Relaxed surfaces of MgHf2O5 (Cmcm)

Miller indices refer to the conventional cell with roughly a = 3.9 Å, b = 10.3 Å, c = 10.5 Å. A slab's termination, or an adsorbate's site, needn't be the most stable one. Unless it was free, the lattice is the bulk crystal's, which may come from another functional.

A (110) slab with F added as an adsorbate (1 F, 8 Hf, 4 Mg and 20 O atoms, net moment 1 μB), relaxed in r2SCAN with the first 16 atoms held:
33
Lattice="5.5148 0 0 0 10.4068 0 0 0 20.9509" pbc="T T F"
O 1.29 5.815 6.292
O 1.29 9.795 6.292
O 2.244 2.602 6.363
Mg 2.337 7.805 6.746
Hf 2.689 0.737 6.975
Hf 2.689 4.466 6.975
O 3.719 6.371 6.961
O 3.719 9.24 6.961
O 4.53 1.152 7.695
O 4.53 4.052 7.695
Hf 5.451 5.902 7.751
Hf 5.451 9.708 7.751
O 0.84 7.805 8.148
Mg 0.211 2.602 8.289
O 1.538 0.817 8.573
O 1.538 4.387 8.573
O 5.195 9.715 9.83
O 5.301 5.889 9.926
O 0.44 2.619 10.298
Mg 0.896 7.771 10.306
Hf 1.354 4.529 10.607
Hf 1.298 0.682 10.68
O 2.2 9.232 10.787
O 2.204 6.374 10.91
O 3.182 4.009 11.265
Hf 4.065 9.69 11.428
O 3.017 1.166 11.468
Mg 4.442 2.494 11.685
Hf 3.992 5.996 11.694
O 4.809 7.86 11.766
O 5.443 0.641 12.135
O 5.44 4.396 12.17
F 3.525 6.008 13.556

A (110) slab (8 Hf, 4 Mg and 20 O atoms), relaxed in r2SCAN with the first 16 atoms held:
32
Lattice="5.5148 0 0 0 10.4068 0 0 0 20.9509" pbc="T T F"
O 1.29 5.815 6.292
O 1.29 9.795 6.292
O 2.244 2.602 6.363
Mg 2.337 7.805 6.746
Hf 2.689 0.737 6.975
Hf 2.689 4.466 6.975
O 3.719 6.371 6.961
O 3.719 9.24 6.961
O 4.53 1.152 7.695
O 4.53 4.052 7.695
Hf 5.451 5.902 7.751
Hf 5.451 9.708 7.751
O 0.84 7.805 8.148
Mg 0.211 2.602 8.289
O 1.538 0.817 8.573
O 1.538 4.387 8.573
O 5.248 6.017 9.877
O 5.249 9.593 9.877
Mg 1.06 7.805 10.161
O 0.431 2.602 10.304
Hf 1.333 0.698 10.699
Hf 1.333 4.506 10.699
O 2.254 6.356 10.756
O 2.254 9.254 10.756
O 3.067 1.166 11.484
O 3.067 4.039 11.485
Hf 4.096 5.943 11.474
Hf 4.096 9.669 11.474
Mg 4.446 2.602 11.699
O 4.545 7.806 12.086
O 5.494 0.609 12.159
O 5.495 4.594 12.159

A (110) slab (8 Hf, 4 Mg and 20 O atoms), relaxed in HSE06+D4 with the first 16 atoms held:
32
Lattice="5.5148 0 0 0 10.4068 0 0 0 20.9509" pbc="T T F"
O 1.29 5.815 6.292
O 1.29 9.795 6.292
O 2.244 2.602 6.363
Mg 2.337 7.805 6.746
Hf 2.689 0.737 6.975
Hf 2.689 4.466 6.975
O 3.719 6.371 6.961
O 3.719 9.24 6.961
O 4.53 1.152 7.695
O 4.53 4.052 7.695
Hf 5.451 5.902 7.751
Hf 5.451 9.708 7.751
O 0.84 7.805 8.148
Mg 0.211 2.602 8.289
O 1.538 0.817 8.573
O 1.538 4.387 8.573
O 5.249 6.019 9.87
O 5.249 9.591 9.87
Mg 1.066 7.805 10.153
O 0.433 2.602 10.295
Hf 1.328 0.696 10.688
Hf 1.328 4.508 10.688
O 2.253 6.352 10.743
O 2.253 9.258 10.743
O 3.065 1.163 11.464
O 3.065 4.04 11.464
Hf 4.091 5.939 11.462
Hf 4.091 9.671 11.462
Mg 4.438 2.602 11.674
O 5.486 0.611 12.141
O 5.486 4.593 12.141
O 4.53 7.805 12.067

A (110) slab with F added as an adsorbate (1 F, 8 Hf, 4 Mg and 20 O atoms, net moment 1 μB), relaxed in HSE06+D4 with the first 16 atoms held:
33
Lattice="5.5148 0 0 0 10.4068 0 0 0 20.9509" pbc="T T F"
O 1.29 5.815 6.292
O 1.29 9.795 6.292
O 2.244 2.602 6.363
Mg 2.337 7.805 6.746
Hf 2.689 0.737 6.975
Hf 2.689 4.466 6.975
O 3.719 6.371 6.961
O 3.719 9.24 6.961
O 4.53 1.152 7.695
O 4.53 4.052 7.695
Hf 5.451 5.902 7.751
Hf 5.451 9.708 7.751
O 0.84 7.805 8.148
Mg 0.211 2.602 8.289
O 1.538 0.817 8.573
O 1.538 4.387 8.573
O 5.19 9.722 9.817
O 5.306 5.876 9.925
O 0.437 2.627 10.295
Mg 0.896 7.768 10.297
Hf 1.377 4.52 10.588
Hf 1.283 0.679 10.666
O 2.187 9.234 10.774
O 2.201 6.374 10.891
O 3.202 4.027 11.234
O 3.005 1.162 11.442
Hf 4.05 9.692 11.408
Mg 4.417 2.484 11.644
Hf 3.986 6.002 11.661
O 4.798 7.865 11.734
O 5.42 0.645 12.112
O 5.456 4.385 12.19
F 3.546 6.003 13.534
